Relaxed structures from a DFT study of an interstitial O2 molecule in amorphous In-Zn oxide (In:Zn = 1:3)

They can include metastable forms and reference structures, such as a clean host or a free molecule. Learned potentials proposed many of the starting structures, and made any amorphous part.

A periodic cell (In18O83Zn54, charge -1, net moment 1 μB), relaxed in r2SCAN:
155
Lattice="12.3941 0 0 0 12.3941 0 0 0 12.3941" pbc="T T T"
Zn 8.178 9.739 0.087
Zn 9.195 0.695 0.272
Zn 10.524 7.46 0.499
Zn 1.327 8.352 0.51
O 10.118 9.329 0.532
O 8.784 2.862 0.724
Zn 8.828 4.85 0.749
O 0.673 4.723 0.848
O 8.178 11.558 0.824
Zn 1.581 11.976 0.971
O 0.624 1.404 1.165
O 6.864 5.005 1.31
O 12.259 11.097 1.332
O 4.752 11.491 1.288
O 5.743 1.727 1.396
Zn 6.529 12.252 1.369
O 7.002 9.024 1.475
In 6.471 7.07 1.591
O 12.182 7.708 1.598
O 3.264 4.568 1.716
O 10.069 5.907 1.702
In 1.508 3.105 2.019
Zn 7.114 3.072 2.049
Zn 3.019 6.646 1.972
O 2.522 8.76 2.033
Zn 4.006 0.863 2.08
O 10.099 0.878 2.215
Zn 10.275 2.788 2.248
In 11.334 9.563 2.311
Zn 3.662 10.287 2.414
Zn 11.916 0.312 2.499
In 12.185 5.737 2.475
O 2.554 11.907 2.673
O 4.828 6.72 2.832
O 11.982 3.508 2.968
Zn 4.735 4.65 2.981
Zn 8.036 9.214 3.037
O 2.862 2.055 3.202
Zn 8.943 12.112 3.201
O 7.036 0.104 3.321
O 8.846 3.577 3.349
O 7.878 7.205 3.335
O 1.629 6.302 3.425
O 9.67 10.226 3.423
O 5.973 3.307 3.723
In 9.145 5.612 3.723
Zn 1.661 8.313 3.738
O 4.65 9.867 4.068
O 12.279 9.016 4.175
Zn 6.07 11.1 4.263
O 12.392 0.12 4.376
Zn 2.087 0.345 4.412
O 11.136 5.738 4.364
Zn 4.776 7.877 4.394
Zn 6.401 1.582 4.476
Zn 3.407 3.042 4.753
Zn 11.998 3.916 4.907
O 7.421 9.773 4.905
O 4.195 4.785 4.978
Zn 8.983 2.884 5.123
Zn 0.27 10.657 5.125
Zn 11.462 7.483 5.249
O 2.951 8.027 5.222
Zn 7.626 7.397 5.297
O 9.225 12.34 5.347
O 1.507 3.848 5.411
In 2.326 5.865 5.414
Zn 6.143 4.311 5.534
O 7.885 5.393 5.553
In 9.438 10.119 5.592
O 5.932 0.115 5.724
O 9.602 7.966 5.728
O 2.087 11.087 5.659
O 10.743 2.712 5.805
Zn 3.553 9.86 5.772
O 3.214 1.463 5.912
O 7.362 2.565 5.998
O 5.864 7.676 6.067
In 11.134 0.603 6.151
O 0.559 6.901 6.318
O 11.226 10.753 6.525
Zn 7.706 12.303 6.512
Zn 6.474 9.483 6.708
O 0.618 0.781 7.142
In 1.719 2.51 7.089
In 4.521 0.366 7.25
O 4.879 10.465 7.181
O 3.098 6.17 7.4
Zn 5.013 6.586 7.481
Zn 1.817 7.846 7.527
O 8.24 9.675 7.523
Zn 1.708 11.444 7.54
O 5.985 4.838 7.612
O 10.285 5.21 7.607
In 8.177 5.112 7.659
Zn 9.298 7.946 7.687
Zn 10.627 3.28 7.779
Zn 11.816 6.273 7.837
Zn 7.48 2.065 7.883
O 0.314 3.844 8.026
O 2.39 9.489 8.245
O 10.573 1.284 8.268
O 7.829 0.157 8.365
O 5.605 1.789 8.413
Zn 11.252 10.072 8.407
O 10.995 8.145 8.571
O 2.998 3.103 8.692
O 8.617 3.354 8.707
O 3.075 12.328 8.684
O 8.1 6.853 8.774
Zn 4.296 9.58 8.788
In 2.092 5.099 8.936
Zn 12.203 0.538 9.01
O 0.94 6.855 9.048
O 0.375 11.105 9.02
In 4.984 3.708 9.108
O 5.155 7.797 9.081
Zn 8.398 9.976 9.449
Zn 9.524 0.256 9.653
Zn 12.384 3.206 9.802
O 10.076 10.755 9.827
Zn 6.524 0.573 9.905
O 6.582 10.76 10.028
Zn 6.784 7.714 10.093
Zn 12.131 7.805 10.205
O 0.785 1.522 10.324
O 3.848 5.322 10.267
In 1.821 10.29 10.255
In 2.868 1.209 10.394
Zn 9.251 6.771 10.403
O 1.083 4.568 10.675
In 8.76 3.135 10.835
O 6.151 3.443 10.845
O 8.323 8.545 10.847
O 3.752 9.515 10.752
O 4.903 0.573 10.946
O 8.193 1.144 10.852
In 4.031 7.39 10.916
O 10.936 3.23 11.149
O 10.987 6.581 11.232
O 8.414 5.192 11.258
O 6.315 10.417 11.302
O 0.405 9.212 11.384
O 10.745 0.199 11.553
O 2.392 11.801 11.629
Zn 11.839 4.913 11.738
Zn 6.424 5.096 11.709
O 5.887 6.948 11.828
Zn 11.081 10.675 11.753
Zn 4.387 11.223 11.792
Zn 11.99 1.569 11.942
O 3.224 2.634 11.931
Zn 5.158 2.225 12.046
In 2.652 4.669 12.048
O 2.628 6.875 12.372

A periodic cell (In18O83Zn54, charge -1, net moment 1 μB), relaxed in HSE06:
155
Lattice="12.3941 0 0 0 12.3941 0 0 0 12.3941" pbc="T T T"
Zn 8.194 9.734 0.126
Zn 9.194 0.71 0.265
Zn 10.542 7.461 0.502
Zn 1.337 8.34 0.513
O 10.136 9.335 0.531
O 8.791 2.873 0.722
Zn 8.826 4.854 0.749
O 0.676 4.729 0.853
O 8.198 11.574 0.909
Zn 1.581 11.977 0.984
O 0.634 1.411 1.167
O 6.869 5.01 1.299
O 4.747 11.478 1.274
O 5.727 1.734 1.387
O 12.269 11.098 1.363
Zn 6.505 12.257 1.381
O 7.027 8.986 1.486
In 6.461 7.055 1.588
O 12.186 7.708 1.608
O 3.265 4.558 1.692
O 10.072 5.907 1.702
In 1.501 3.113 2.011
Zn 7.104 3.082 2.044
Zn 3.02 6.636 1.968
O 2.525 8.762 2.035
Zn 4.004 0.878 2.089
O 10.11 0.889 2.222
Zn 10.27 2.791 2.258
In 11.345 9.563 2.308
Zn 3.668 10.291 2.425
Zn 11.916 0.321 2.51
In 12.187 5.739 2.473
O 2.58 11.929 2.679
O 4.83 6.718 2.823
O 11.99 3.521 2.963
Zn 4.715 4.644 2.988
Zn 8.9 12.029 3.02
Zn 8.041 9.157 3.068
O 2.849 2.083 3.195
O 7.022 0.102 3.33
O 7.865 7.165 3.345
O 8.849 3.589 3.354
O 1.629 6.288 3.426
O 9.672 10.197 3.411
O 5.972 3.305 3.723
In 9.153 5.606 3.725
Zn 1.661 8.299 3.731
O 4.655 9.868 4.073
O 12.286 9.023 4.161
O 11.132 5.747 4.348
Zn 6.077 11.101 4.298
O 0.001 0.124 4.386
Zn 2.079 0.342 4.424
Zn 4.772 7.877 4.392
Zn 6.418 1.579 4.485
Zn 3.368 3.048 4.766
Zn 12 3.915 4.9
O 7.425 9.768 4.907
O 4.184 4.782 4.974
Zn 8.991 2.875 5.118
Zn 0.264 10.66 5.127
Zn 11.46 7.495 5.231
O 2.951 8.02 5.218
Zn 7.634 7.378 5.307
O 1.5 3.86 5.439
In 2.323 5.869 5.416
O 9.231 12.324 5.382
Zn 6.151 4.308 5.529
O 7.9 5.383 5.566
In 9.433 10.139 5.578
O 5.933 0.121 5.748
O 9.601 7.986 5.72
O 2.081 11.078 5.669
O 10.75 2.701 5.798
Zn 3.553 9.862 5.767
O 3.2 1.464 5.919
O 7.371 2.562 5.996
O 5.87 7.668 6.062
In 11.128 0.596 6.153
O 0.553 6.905 6.306
O 11.223 10.742 6.518
Zn 7.716 12.316 6.532
Zn 6.472 9.472 6.71
O 0.609 0.786 7.138
In 1.705 2.508 7.098
In 4.519 0.384 7.247
O 4.876 10.461 7.18
O 3.091 6.175 7.394
Zn 5.012 6.585 7.482
Zn 1.814 7.84 7.525
O 8.238 9.68 7.525
Zn 1.714 11.451 7.548
O 5.989 4.839 7.621
O 10.278 5.215 7.599
In 8.182 5.113 7.665
Zn 9.304 7.956 7.675
Zn 10.643 3.284 7.765
Zn 11.81 6.279 7.822
Zn 7.46 2.1 7.889
O 0.299 3.825 8.04
O 10.578 1.283 8.271
O 2.379 9.482 8.261
O 7.801 0.194 8.384
O 5.582 1.812 8.406
Zn 11.253 10.085 8.401
O 10.99 8.156 8.575
O 2.99 3.15 8.652
O 8.619 3.368 8.716
O 3.08 12.358 8.672
O 8.109 6.853 8.766
Zn 4.284 9.565 8.78
In 2.089 5.111 8.93
Zn 12.206 0.531 9.003
O 0.927 6.844 9.034
O 0.385 11.101 9.028
In 4.962 3.723 9.099
O 5.155 7.795 9.088
Zn 8.421 9.953 9.452
Zn 9.499 0.267 9.633
Zn 0.038 3.199 9.826
O 10.077 10.774 9.821
Zn 6.515 0.631 9.91
O 6.589 10.725 10.043
Zn 6.789 7.692 10.094
Zn 12.128 7.796 10.197
O 0.796 1.504 10.322
O 3.831 5.34 10.26
In 1.817 10.271 10.257
In 2.865 1.176 10.408
Zn 9.252 6.768 10.399
O 1.094 4.59 10.677
In 8.81 3.142 10.831
O 6.102 3.452 10.83
O 3.743 9.502 10.755
O 4.897 0.559 10.946
O 8.196 1.174 10.862
In 4.04 7.388 10.92
O 8.322 8.54 10.854
O 10.957 3.234 11.152
O 10.984 6.582 11.235
O 8.422 5.179 11.251
O 6.345 10.447 11.299
O 0.418 9.196 11.378
O 10.741 0.198 11.564
O 2.379 11.783 11.626
Zn 11.85 4.919 11.737
Zn 6.438 5.084 11.704
Zn 11.071 10.678 11.738
O 5.886 6.938 11.825
Zn 4.37 11.209 11.789
Zn 12.002 1.551 11.94
O 3.211 2.638 11.893
Zn 5.136 2.228 12.037
In 2.657 4.672 12.037
O 2.644 6.872 12.369

A periodic cell (In18O83Zn54, charge -2), relaxed in r2SCAN:
155
Lattice="12.3941 0 0 0 12.3941 0 0 0 12.3941" pbc="T T T"
Zn 9.236 0.703 0.242
Zn 10.49 7.473 0.441
Zn 1.331 8.342 0.45
O 10.105 9.349 0.486
O 8.776 2.898 0.721
Zn 8.788 4.879 0.729
O 0.657 4.707 0.801
O 8.213 11.585 0.898
Zn 1.617 11.963 0.91
O 0.644 1.395 1.12
O 4.771 11.471 1.186
O 5.728 1.739 1.343
O 6.822 5.005 1.268
O 12.306 11.095 1.315
Zn 6.513 12.271 1.336
O 7.005 9.036 1.386
In 6.454 7.086 1.519
O 12.177 7.695 1.524
O 3.266 4.56 1.68
O 10.06 5.915 1.667
Zn 3.018 6.631 1.921
Zn 4.01 0.868 2.012
In 1.512 3.1 1.981
Zn 7.105 3.07 2.026
O 2.528 8.757 1.974
O 10.129 0.891 2.167
Zn 10.267 2.803 2.217
In 11.353 9.555 2.239
Zn 3.696 10.277 2.331
In 12.174 5.735 2.423
Zn 11.939 0.308 2.457
O 2.603 11.909 2.616
O 4.826 6.723 2.778
O 11.985 3.506 2.929
Zn 4.757 4.646 2.936
Zn 8.051 9.196 2.939
Zn 8.895 12.037 2.951
O 2.863 2.051 3.165
O 7.027 0.112 3.292
O 8.853 3.573 3.349
O 7.876 7.194 3.261
O 9.683 10.223 3.34
O 1.62 6.296 3.374
O 5.978 3.272 3.71
In 9.145 5.61 3.708
Zn 1.672 8.309 3.678
O 4.66 9.872 4.002
O 12.287 9.006 4.109
O 0.02 0.116 4.33
O 11.145 5.734 4.326
Zn 4.785 7.881 4.336
Zn 6.09 11.096 4.251
Zn 2.112 0.332 4.362
Zn 6.481 1.56 4.516
Zn 3.443 3.027 4.712
O 7.428 9.718 4.8
Zn 12.008 3.905 4.868
O 4.203 4.784 4.924
Zn 9.002 2.84 5.107
Zn 0.285 10.645 5.064
Zn 7.621 7.425 5.227
Zn 11.474 7.486 5.205
O 2.957 8.011 5.157
O 1.516 3.832 5.37
In 2.322 5.855 5.362
O 9.216 12.328 5.382
Zn 6.162 4.3 5.506
O 7.882 5.424 5.523
In 9.456 10.128 5.486
O 2.093 11.067 5.607
O 9.615 7.972 5.667
Zn 3.557 9.836 5.718
O 6.031 0.075 5.752
O 10.768 2.691 5.772
O 3.246 1.44 5.863
O 7.39 2.586 6.013
O 5.857 7.674 6.016
In 11.142 0.577 6.108
O 0.568 6.916 6.283
O 11.25 10.724 6.459
Zn 6.468 9.487 6.629
Zn 7.766 12.166 6.631
In 1.734 2.479 7.039
O 0.63 0.751 7.092
O 4.861 10.444 7.087
In 4.553 0.338 7.221
O 3.078 6.134 7.346
Zn 5.002 6.56 7.42
O 8.259 9.768 7.383
Zn 1.85 7.837 7.515
Zn 1.74 11.397 7.499
O 5.985 4.824 7.566
In 8.173 5.128 7.639
O 10.286 5.192 7.576
Zn 9.279 7.997 7.625
Zn 10.622 3.263 7.743
Zn 11.798 6.292 7.783
Zn 7.458 2.019 7.905
O 0.316 3.806 7.98
O 10.587 1.27 8.244
O 2.458 9.472 8.235
Zn 11.25 10.068 8.345
O 5.592 1.785 8.351
O 7.815 0.112 8.477
O 10.99 8.141 8.504
O 3.079 12.317 8.637
O 2.988 3.083 8.65
O 8.606 3.347 8.68
O 8.077 6.915 8.699
Zn 4.42 9.599 8.804
In 2.074 5.072 8.887
Zn 12.234 0.509 8.952
O 0.934 6.844 9.009
O 5.071 7.698 9.021
O 0.39 11.07 8.973
In 4.985 3.677 9.057
Zn 8.334 10.061 9.359
Zn 9.576 0.27 9.669
O 6.355 10.07 9.659
Zn 12.365 3.187 9.76
O 10.055 10.736 9.758
Zn 6.722 7.927 10.027
Zn 6.601 0.375 10.058
O 3.825 5.271 10.236
Zn 12.107 7.792 10.154
In 1.857 10.268 10.215
O 0.783 1.508 10.277
In 2.869 1.189 10.359
Zn 9.185 6.813 10.37
O 1.056 4.557 10.629
In 8.743 3.159 10.811
O 6.16 3.463 10.805
O 8.351 8.562 10.826
O 3.751 9.476 10.787
O 4.89 0.615 10.895
O 8.249 1.158 10.895
In 4.009 7.35 10.857
O 6.511 10.819 10.956
O 10.927 3.211 11.12
O 8.405 5.21 11.227
O 10.955 6.577 11.18
O 0.396 9.206 11.326
O 10.774 0.154 11.513
Zn 6.409 5.139 11.635
O 2.417 11.788 11.572
Zn 11.815 4.914 11.689
Zn 11.079 10.62 11.659
Zn 4.518 11.166 11.676
O 5.871 6.978 11.782
Zn 12.006 1.543 11.901
O 3.199 2.617 11.918
Zn 5.147 2.254 11.991
In 2.628 4.649 12.006
O 2.608 6.849 12.326
Zn 8.111 9.822 12.363

A periodic cell (In18O83Zn54, charge -2), relaxed in HSE06:
155
Lattice="12.3941 0 0 0 12.3941 0 0 0 12.3941" pbc="T T T"
Zn 9.238 0.7 0.234
Zn 10.512 7.476 0.442
Zn 1.338 8.335 0.455
O 10.121 9.354 0.487
O 8.785 2.903 0.716
Zn 8.796 4.878 0.723
O 0.661 4.715 0.806
O 8.201 11.591 0.89
Zn 1.62 11.962 0.927
O 0.651 1.401 1.122
O 4.772 11.459 1.182
O 5.718 1.747 1.337
O 6.839 5.015 1.255
Zn 6.499 12.276 1.347
O 7.031 8.999 1.397
O 12.328 11.095 1.37
In 6.448 7.073 1.52
O 12.18 7.7 1.538
O 3.265 4.555 1.658
O 10.066 5.917 1.664
Zn 3.019 6.624 1.918
Zn 4.011 0.889 2.023
In 1.502 3.109 1.97
Zn 7.098 3.085 2.016
O 2.532 8.76 1.976
O 10.128 0.889 2.167
Zn 10.26 2.798 2.224
In 11.354 9.56 2.239
Zn 3.7 10.284 2.344
In 12.177 5.738 2.42
Zn 11.938 0.318 2.468
O 2.63 11.935 2.628
O 4.829 6.72 2.771
O 11.99 3.515 2.922
Zn 4.733 4.641 2.947
Zn 8.888 12.009 2.904
Zn 8.057 9.158 2.967
O 2.849 2.084 3.153
O 7.03 0.111 3.293
O 7.869 7.165 3.275
O 9.684 10.209 3.342
O 8.86 3.589 3.351
O 1.619 6.285 3.375
O 5.982 3.28 3.706
In 9.155 5.611 3.699
Zn 1.67 8.3 3.672
O 4.664 9.872 4.009
O 12.29 9.015 4.099
O 0.015 0.129 4.345
O 11.142 5.743 4.308
Zn 4.781 7.88 4.336
Zn 6.095 11.1 4.267
Zn 2.103 0.33 4.377
Zn 6.486 1.562 4.511
Zn 3.389 3.036 4.725
O 7.431 9.727 4.805
Zn 12.006 3.903 4.858
O 4.188 4.78 4.922
Zn 8.998 2.879 5.119
Zn 0.273 10.654 5.064
Zn 7.633 7.395 5.24
Zn 11.475 7.497 5.186
O 2.957 8.008 5.155
O 1.506 3.846 5.398
In 2.317 5.863 5.365
O 9.223 12.314 5.415
Zn 6.166 4.292 5.508
O 7.904 5.399 5.534
In 9.446 10.134 5.491
O 2.083 11.059 5.617
O 9.613 7.981 5.661
Zn 3.557 9.843 5.714
O 6.012 0.085 5.755
O 10.767 2.689 5.769
O 3.221 1.442 5.867
O 7.392 2.571 6.014
O 5.867 7.662 6.009
In 11.135 0.579 6.117
O 0.563 6.919 6.272
O 11.242 10.723 6.454
Zn 6.465 9.475 6.626
Zn 7.751 12.191 6.629
O 0.623 0.757 7.091
In 1.717 2.482 7.051
O 4.862 10.445 7.089
In 4.544 0.359 7.215
O 3.074 6.143 7.34
Zn 5.002 6.559 7.425
O 8.259 9.753 7.383
Zn 1.85 7.833 7.514
Zn 1.745 11.401 7.51
O 5.988 4.823 7.572
In 8.174 5.125 7.647
O 10.276 5.202 7.578
Zn 9.289 7.989 7.619
Zn 10.639 3.273 7.735
Zn 11.798 6.295 7.772
Zn 7.434 2.045 7.922
O 0.299 3.793 7.996
O 10.596 1.269 8.248
O 2.451 9.471 8.248
O 5.564 1.806 8.336
Zn 11.25 10.077 8.338
O 7.794 0.134 8.475
O 10.992 8.15 8.506
O 2.982 3.135 8.607
O 3.082 12.346 8.627
O 8.608 3.357 8.686
O 8.081 6.908 8.694
Zn 4.414 9.59 8.801
Zn 12.243 0.504 8.948
In 2.077 5.086 8.884
In 4.966 3.687 9.049
O 0.928 6.835 8.998
O 5.07 7.695 9.029
O 0.396 11.064 8.982
Zn 8.338 10.035 9.351
Zn 9.558 0.277 9.647
O 6.361 10.062 9.676
O 10.047 10.747 9.746
Zn 0.023 3.178 9.786
Zn 6.723 7.922 10.035
Zn 6.608 0.367 10.073
Zn 12.108 7.782 10.147
O 3.812 5.288 10.231
In 1.852 10.251 10.22
O 0.803 1.49 10.278
In 2.874 1.15 10.381
Zn 9.188 6.804 10.362
O 1.07 4.577 10.631
In 8.789 3.16 10.806
O 6.12 3.477 10.788
O 8.36 8.556 10.825
O 3.741 9.463 10.786
O 4.89 0.602 10.898
O 8.257 1.18 10.889
In 4.018 7.348 10.863
O 6.507 10.804 10.935
O 10.947 3.21 11.121
O 8.417 5.192 11.217
O 10.955 6.577 11.182
O 0.403 9.193 11.321
O 10.776 0.144 11.517
Zn 6.428 5.134 11.629
Zn 11.05 10.607 11.621
O 2.409 11.767 11.575
Zn 11.826 4.916 11.687
Zn 4.519 11.147 11.679
O 5.871 6.973 11.783
Zn 12.019 1.52 11.895
O 3.194 2.623 11.88
Zn 5.139 2.255 11.977
In 2.637 4.652 11.996
O 2.621 6.848 12.323
Zn 8.113 9.806 12.378
